Relaxed structures from a DFT study of one K atom on free-standing monolayer h-BN with a four-atom hole (one N and its three neighbours) whose 6 rim atoms each carry one H

They can include metastable forms and reference structures, such as a clean host or a free molecule. Learned potentials proposed many of the starting structures, and made any amorphous part.

A slab (B33H6KN35, net moment 1 μB), relaxed in r2SCAN+rVV10:
75
Lattice="14.9964 0 0 -7.4982 12.9873 0 0 0 14" pbc="T T F"
H 1.263 1.381 5.038
H 13.709 1.282 5.416
N 1.252 2.325 5.388
N -1.268 2.267 5.631
B -0.012 2.954 5.631
B 2.509 2.916 5.772
N 3.738 2.162 5.947
B 12.493 2.886 6.038
N 2.503 4.342 6.018
N -0.001 4.353 5.998
B 1.254 5.068 6.048
B 3.754 0.716 6.099
B 6.253 0.714 6.137
B 4.994 2.88 6.085
B -1.258 5.058 6.132
N -2.492 12.98 6.111
N 6.247 2.16 6.15
B 7.501 2.878 6.241
N 5 4.324 6.17
N 12.496 4.328 6.168
B 3.755 5.052 6.169
N -1.251 6.491 6.239
N 1.25 6.495 6.193
B -0.002 7.214 6.235
N -1.243 10.814 6.23
H 7.951 11.282 6.172
B -2.489 11.535 6.206
B 0.002 11.537 6.237
N 0.004 12.98 6.196
B 8.751 0.712 6.272
N 11.273 2.143 6.287
N 8.754 2.156 6.277
B 10.012 2.87 6.291
N 7.499 4.321 6.301
N 10.001 4.317 6.304
B 6.249 5.043 6.304
B 11.247 5.043 6.296
N 3.748 6.486 6.296
B -2.501 7.207 6.314
B 2.5 7.211 6.285
N -2.496 8.645 6.313
N -0.002 8.651 6.273
B -3.745 9.362 6.344
B -1.25 9.372 6.271
B 1.246 9.372 6.315
N -6.186 10.782 6.32
N -3.724 10.799 6.272
N 1.245 10.813 6.31
B -4.967 11.516 6.289
N -4.94 12.941 6.272
B 8.749 5.042 6.352
N 6.246 6.483 6.438
N 8.745 6.485 6.441
N 11.248 6.483 6.366
B 4.995 7.204 6.432
B 9.998 7.203 6.436
N 2.492 8.646 6.366
B 2.488 11.532 6.427
N 2.495 12.976 6.39
H 1.709 0.438 6.513
B 11.241 0.708 6.529
B 7.494 7.212 6.518
N 10.001 8.643 6.452
B 3.734 9.361 6.519
B 8.746 9.365 6.49
N 4.982 8.636 6.578
N 3.717 10.799 6.588
N 7.488 8.657 6.657
B 6.217 9.348 6.824
B 4.924 11.506 6.933
N 4.897 12.939 6.928
H 13.221 0.454 7.226
N 6.1 10.731 7.204
H 6.897 11.194 7.61
K 0.562 3.263 8.962

A slab (B33H6KN35, net moment 1 μB), relaxed in r2SCAN+rVV10:
75
Lattice="14.9964 0 0 -7.4982 12.9873 0 0 0 14" pbc="T T F"
H 1.213 1.413 4.84
N 1.209 2.336 5.241
H 13.668 1.294 5.282
N -1.306 2.275 5.515
B -0.052 2.968 5.51
B 2.464 2.931 5.621
N 3.699 2.172 5.783
N -0.042 4.368 5.842
B 3.717 0.735 5.947
B 4.956 2.893 5.93
B 12.457 2.897 5.915
N 2.464 4.353 5.863
B 1.211 5.074 5.916
N 4.966 0.005 6.004
B 6.218 0.728 6.017
N 6.209 2.17 6.01
N 4.961 4.335 6.011
N 12.458 4.338 6.041
B -1.292 5.065 6.002
B 3.711 5.061 6.014
H 7.904 11.282 5.961
N 7.463 0.004 6.08
N 8.715 2.166 6.146
B 7.463 2.889 6.1
N 7.46 4.331 6.149
B 6.209 5.054 6.146
N -1.29 6.501 6.114
N 1.21 6.505 6.065
N 3.709 6.497 6.145
B -0.041 7.221 6.112
B 2.458 7.219 6.149
N -6.228 10.789 6.107
N -1.283 10.825 6.116
B -5.013 11.523 6.109
B -2.525 11.545 6.088
B -0.036 11.548 6.122
N -4.978 12.952 6.14
B 8.713 0.724 6.151
N 11.233 2.153 6.161
B 9.974 2.881 6.159
N 9.963 4.327 6.165
B 8.71 5.051 6.203
B 11.211 5.051 6.162
N 11.209 6.493 6.229
B -2.538 7.214 6.187
N -2.536 8.656 6.19
N -0.042 8.662 6.154
N 2.452 8.657 6.234
B -3.784 9.368 6.21
B -1.288 9.381 6.154
B 1.207 9.381 6.194
N -3.766 10.812 6.153
N 1.205 10.824 6.193
N 9.953 0 6.27
H 1.656 0.463 6.284
N 6.207 6.493 6.276
N 8.706 6.495 6.283
B 4.954 7.213 6.275
B 9.959 7.211 6.285
N 9.961 8.653 6.293
B 8.705 9.371 6.307
B 2.449 11.543 6.305
B 11.201 0.72 6.404
B 7.454 7.221 6.353
N 4.944 8.647 6.422
B 3.694 9.371 6.378
N 7.449 8.668 6.481
N 3.678 10.81 6.454
B 6.179 9.358 6.656
B 4.888 11.516 6.789
N 4.859 12.95 6.798
N 6.071 10.743 7.034
H 13.188 0.466 7.067
H 6.87 11.199 7.446
K -4.217 12.544 9.16

A slab (B33H6KN35, net moment 1 μB), relaxed in r2SCAN+rVV10:
75
Lattice="14.9964 0 0 -7.4982 12.9873 0 0 0 14" pbc="T T F"
H 8.119 11.207 4.842
N -6.078 10.75 5.246
H 1.786 0.481 5.289
B -4.901 11.526 5.517
N -4.874 12.959 5.522
B 8.806 9.366 5.626
N 7.531 8.675 5.787
B 3.78 0.728 5.923
B 7.527 7.227 5.935
N -4.959 8.655 5.871
B -3.709 9.379 5.925
B 6.277 9.379 5.949
N -3.693 10.818 5.851
N 5.027 0.008 6.049
H 13.317 0.48 5.964
N 6.274 6.503 6.015
N 8.773 6.502 6.018
B 5.021 7.216 6.023
B 10.026 7.221 6.022
N 5.021 8.662 6.009
B -2.465 11.551 6.011
B 6.27 5.057 6.107
N 3.771 6.501 6.087
B 2.521 7.222 6.131
N -2.469 8.665 6.075
N 2.519 8.664 6.123
B -1.223 9.39 6.122
B 3.764 9.38 6.093
N -1.222 10.832 6.124
N 6.209 10.8 6.141
B 4.988 11.545 6.113
N 4.96 12.965 6.11
N 7.517 0.011 6.238
B 6.268 0.731 6.17
N 3.747 2.16 6.169
N 6.265 2.174 6.173
B 5.007 2.887 6.167
B 7.518 2.896 6.21
N 5.018 4.335 6.154
N 7.52 4.339 6.156
B 3.769 5.058 6.159
B 8.771 5.061 6.154
N -3.725 6.505 6.155
N -1.227 6.513 6.245
N 1.274 6.51 6.203
B -2.475 7.227 6.159
B 0.024 7.229 6.204
N 0.025 8.67 6.163
B 1.271 9.391 6.162
N 1.267 10.833 6.197
N 3.749 10.82 6.157
B 0.019 11.556 6.195
B 2.508 11.558 6.216
N 10.012 0.012 6.3
B 8.764 0.735 6.293
B 11.262 0.741 6.313
N 8.771 2.178 6.291
N 2.522 4.346 6.279
N 10.019 4.343 6.284
B 1.275 5.073 6.315
B 11.269 5.068 6.284
H 7.071 11.3 6.285
B 2.522 2.904 6.413
B 10.025 2.899 6.361
N -2.481 4.361 6.432
B -1.229 5.081 6.389
N 11.281 2.18 6.488
N 0.025 4.375 6.464
B 12.514 2.934 6.664
N 1.288 2.282 6.806
B 0.032 2.973 6.798
N -1.229 2.336 7.042
H 1.309 1.31 7.074
H 13.762 1.415 7.451
K 5.495 10.314 9.158
